Relaxed point defects in Sc2Re3Al (P63/mmc)

Each is one defect in a periodic cell, named by the atoms that it adds and removes. Nearby atoms may have rearranged, and its site needn't be the most stable one. Unless it was free, the lattice is the bulk crystal's, which may come from another functional.

One Sc vacancy (Al8Re24Sc15), relaxed in r2SCAN:
47
Lattice="-2.61 4.5207 -8.6646 -2.61 4.5207 8.6646 10.4401 0 0" pbc="T T T"
Al 2.609 4.52 -8.659
Re -1.274 5.292 -6.498
Re 1.273 5.292 -6.498
Re 3.947 5.292 -6.495
Re 6.496 5.291 -6.495
Sc 0.002 3.015 -4.921
Sc 5.219 3.011 -4.895
Al -2.616 4.531 -4.34
Al 2.616 4.524 -4.333
Sc -0.004 6.018 -3.756
Sc 5.222 6.029 -3.754
Re -0.001 1.547 -2.219
Re 5.221 1.544 -2.154
Re -1.271 3.746 -2.219
Re 1.27 3.747 -2.213
Re 3.941 3.745 -2.157
Re 6.498 3.744 -2.162
Re -2.605 6.063 -2.167
Re 2.604 6.061 -2.157
Sc 2.531 1.55 -0.556
Sc 7.91 1.553 -0.551
Sc -0.002 5.938 -0.556
Sc 5.221 6.028 -0.576
Al 0.003 0.005 -0.004
Al -2.604 4.521 -0.004
Al 2.601 4.515 0.005
Sc 5.219 3.007 0.582
Sc -2.602 7.539 0.571
Sc 2.603 7.537 0.582
Re 2.61 2.983 2.178
Re 7.83 2.98 2.17
Re -1.274 5.292 2.167
Re 1.279 5.29 2.178
Re 3.948 5.293 2.171
Re 6.491 5.294 2.16
Re 0 7.498 2.166
Re 5.22 7.495 2.16
Sc 0.004 3.016 3.677
Sc 5.217 3.015 3.77
Al -2.604 4.511 4.325
Al 2.606 4.518 4.344
Sc -0.01 6.029 4.909
Sc 5.23 6.033 4.913
Re 1.271 3.748 6.505
Re 3.948 3.75 6.511
Re -1.272 3.754 6.497
Re 6.492 3.756 6.503

One Re vacancy (Al8Re23Sc16), relaxed in r2SCAN:
47
Lattice="-2.61 4.5207 -8.6646 -2.61 4.5207 8.6646 10.4401 0 0" pbc="T T T"
Re -1.213 5.287 -6.498
Re 1.213 5.288 -6.498
Re 3.938 5.307 -6.498
Re 6.501 5.306 -6.498
Sc -0.002 3.03 -4.921
Sc 5.222 3.03 -4.903
Al -2.597 4.541 -4.333
Al 2.596 4.539 -4.326
Sc 0 5.999 -3.73
Sc 5.219 6.032 -3.748
Re -0.003 1.543 -2.17
Re 5.222 1.552 -2.167
Re -1.269 3.747 -2.163
Re 6.49 3.75 -2.165
Re -2.613 6.063 -2.163
Re 2.612 6.073 -2.165
Re 1.278 3.745 -2.14
Re 3.94 3.747 -2.143
Sc 2.61 1.478 -0.603
Sc 7.829 1.511 -0.584
Sc 0.003 6.032 -0.576
Sc 5.217 6.03 -0.577
Al 0.014 0.021 0.001
Al 5.206 0.019 -0.006
Al -2.609 4.533 0.001
Al 2.61 4.55 0.032
Sc -0.02 3.023 0.563
Sc 5.24 3.023 0.562
Sc -2.612 7.551 0.589
Sc 2.612 7.55 0.571
Re 7.828 2.984 2.166
Re -1.258 5.288 2.166
Re 1.299 5.319 2.166
Re 3.918 5.319 2.166
Re 6.479 5.288 2.166
Re 0.003 7.509 2.166
Re 5.215 7.508 2.166
Sc -0.02 3.023 3.769
Sc 5.24 3.023 3.77
Al -2.609 4.533 4.331
Al 2.61 4.55 4.3
Sc 0.003 6.032 4.908
Sc 5.217 6.03 4.909
Re -1.269 3.747 6.495
Re 1.278 3.745 6.472
Re 3.94 3.747 6.475
Re 6.49 3.75 6.497

One Al vacancy (Al7Re24Sc16), relaxed in r2SCAN:
47
Lattice="-2.61 4.5207 -8.6646 -2.61 4.5207 8.6646 10.4401 0 0" pbc="T T T"
Re -1.303 5.275 -6.485
Re 1.261 5.294 -6.504
Re 3.962 5.292 -6.507
Re 6.523 5.275 -6.489
Sc -0.008 3.012 -4.91
Sc 5.229 3.019 -4.91
Al -2.608 4.522 -4.321
Al 2.608 4.525 -4.332
Sc 5.226 6.033 -3.755
Sc -0.007 6.024 -3.746
Re 0.001 1.509 -2.175
Re 5.217 1.545 -2.168
Re -1.269 3.738 -2.152
Re 1.266 3.736 -2.157
Re 3.947 3.746 -2.168
Re 6.494 3.749 -2.163
Re -2.617 6.073 -2.152
Re 2.615 6.076 -2.16
Sc 2.603 1.503 -0.58
Sc 7.835 1.501 -0.585
Sc 0.002 6.029 -0.568
Sc 5.218 6.035 -0.585
Al 5.22 0 0
Al -2.61 4.521 0
Al 2.61 4.521 0
Sc 0.002 3.007 0.585
Sc 5.218 3.013 0.568
Sc -2.615 7.54 0.585
Sc 2.617 7.538 0.58
Re 2.606 2.966 2.16
Re 7.837 2.968 2.152
Re -1.274 5.292 2.163
Re 1.273 5.296 2.168
Re 3.954 5.306 2.157
Re 6.489 5.303 2.152
Re 0.003 7.496 2.168
Re 5.219 7.533 2.175
Sc 5.227 3.018 3.746
Sc -0.006 3.008 3.755
Al 2.612 4.517 4.332
Al 7.828 4.52 4.321
Sc -0.009 6.022 4.91
Sc 5.228 6.03 4.91
Re 1.258 3.749 6.507
Re 3.959 3.747 6.504
Re -1.303 3.767 6.489
Re 6.523 3.766 6.485
